Relaxed structures: FrCrSe2

In FrCrSe2, one Se atom in 14 (site 1 of 2) was replaced by P or As. All runs used one cell of 28 atoms, in which the atoms and the lattice relaxed.

FrCrSe2 (R3m), spin-polarized, relaxed in optPBE-vdW (VASP):
{"group": "R3m", "cell": {"a": 3.952, "c": 24.663}, "sites": [["Cr", "3a", 0, 0, 0.1679], ["Fr", "3a", 0, 0, 0.9995], ["Se", "3a", 0, 0, 0.5539], ["Se", "3a", 0, 0, 0.7814]]}

P substituting for Se (site 1 of 2) in FrCrSe2 (R3m), 1 in 14, spin-polarized, relaxed in r2SCAN (VASP):
{"group": "R3", "cell": {"a": 10.362, "c": 24.504}, "sites": [["Cr", "3a", 0, 0, 0.2611], ["Cr", "9b", 0.0472, 0.8106, 0.9253], ["Cr", "9b", 0.1427, 0.4283, 0.2603], ["Fr", "3a", 0, 0, 0.4284], ["Fr", "9b", 0.0493, 0.8107, 0.0942], ["Fr", "9b", 0.1451, 0.4322, 0.4309], ["P", "3a", 0, 0, 0.887], ["Se", "3a", 0, 0, 0.647], ["Se", "9b", 0.0472, 0.8091, 0.5404], ["Se", "9b", 0.0507, 0.8117, 0.3144], ["Se", "9b", 0.1425, 0.4279, 0.6464], ["Se", "9b", 0.144, 0.4293, 0.874]]}

P substituting for Se (site 1 of 2) in FrCrSe2 (R3m), 1 in 14, spin-polarized, relaxed in PBEsol (VASP):
{"group": "R3", "cell": {"a": 10.213, "c": 23.942}, "sites": [["Cr", "3a", 0, 0, 0.4531], ["Cr", "9b", 0.0483, 0.2388, 0.1208], ["Cr", "9b", 0.1457, 0.7134, 0.4564], ["Fr", "3a", 0, 0, 0.2855], ["Fr", "9b", 0.046, 0.234, 0.9498], ["Fr", "9b", 0.1437, 0.7155, 0.2862], ["P", "3a", 0, 0, 0.8273], ["Se", "3a", 0, 0, 0.0677], ["Se", "9b", 0.0478, 0.2387, 0.7349], ["Se", "9b", 0.0481, 0.2373, 0.5067], ["Se", "9b", 0.1425, 0.7143, 0.8403], ["Se", "9b", 0.1442, 0.7167, 0.0666]]}

P substituting for Se (site 1 of 2) in FrCrSe2 (R3m), 1 in 14, spin-polarized, relaxed in optPBE-vdW (VASP):
{"group": "R3", "cell": {"a": 10.445, "c": 24.537}, "sites": [["Cr", "3a", 0, 0, 0.547], ["Cr", "9b", 0.0466, 0.8129, 0.2104], ["Cr", "9b", 0.143, 0.4279, 0.546], ["Fr", "3a", 0, 0, 0.7143], ["Fr", "9b", 0.0494, 0.8108, 0.38], ["Fr", "9b", 0.1453, 0.4325, 0.7168], ["P", "3a", 0, 0, 0.1727], ["Se", "3a", 0, 0, 0.9326], ["Se", "9b", 0.0478, 0.809, 0.8262], ["Se", "9b", 0.0504, 0.8112, 0.6002], ["Se", "9b", 0.1422, 0.4275, 0.9322], ["Se", "9b", 0.1441, 0.4289, 0.1598]]}

As substituting for Se (site 1 of 2) in FrCrSe2 (R3m), 1 in 14, spin-polarized, relaxed in r2SCAN (VASP):
{"group": "R3", "cell": {"a": 10.394, "c": 24.522}, "sites": [["As", "3a", 0, 0, 0.8309], ["Cr", "3a", 0, 0, 0.453], ["Cr", "9b", 0.0468, 0.238, 0.1205], ["Cr", "9b", 0.1397, 0.7151, 0.4551], ["Fr", "3a", 0, 0, 0.2853], ["Fr", "9b", 0.0462, 0.2362, 0.9507], ["Fr", "9b", 0.1435, 0.7152, 0.2866], ["Se", "3a", 0, 0, 0.0671], ["Se", "9b", 0.0473, 0.2362, 0.5067], ["Se", "9b", 0.048, 0.2381, 0.7349], ["Se", "9b", 0.1421, 0.7124, 0.8402], ["Se", "9b", 0.1467, 0.7188, 0.0662]]}

As substituting for Se (site 1 of 2) in FrCrSe2 (R3m), 1 in 14, spin-polarized, relaxed in PBEsol (VASP):
{"group": "R3", "cell": {"a": 10.243, "c": 23.959}, "sites": [["As", "3a", 0, 0, 0.1684], ["Cr", "3a", 0, 0, 0.5471], ["Cr", "9b", 0.0479, 0.8078, 0.2109], ["Cr", "9b", 0.1423, 0.4282, 0.5461], ["Fr", "3a", 0, 0, 0.7151], ["Fr", "9b", 0.048, 0.8096, 0.3806], ["Fr", "9b", 0.1431, 0.4303, 0.7161], ["Se", "3a", 0, 0, 0.9326], ["Se", "9b", 0.0463, 0.8091, 0.8267], ["Se", "9b", 0.0514, 0.8126, 0.6004], ["Se", "9b", 0.1433, 0.4288, 0.9314], ["Se", "9b", 0.1445, 0.4305, 0.1603]]}

As substituting for Se (site 1 of 2) in FrCrSe2 (R3m), 1 in 14, spin-polarized, relaxed in optPBE-vdW (VASP):
{"group": "R3", "cell": {"a": 10.479, "c": 24.562}, "sites": [["As", "3a", 0, 0, 0.8311], ["Cr", "3a", 0, 0, 0.4529], ["Cr", "9b", 0.0472, 0.2382, 0.1205], ["Cr", "9b", 0.1411, 0.7148, 0.4555], ["Fr", "3a", 0, 0, 0.2851], ["Fr", "9b", 0.0461, 0.2361, 0.9506], ["Fr", "9b", 0.1435, 0.7153, 0.2866], ["Se", "3a", 0, 0, 0.0672], ["Se", "9b", 0.0475, 0.2363, 0.5066], ["Se", "9b", 0.048, 0.2384, 0.7347], ["Se", "9b", 0.142, 0.7129, 0.8402], ["Se", "9b", 0.1465, 0.7186, 0.0661]]}
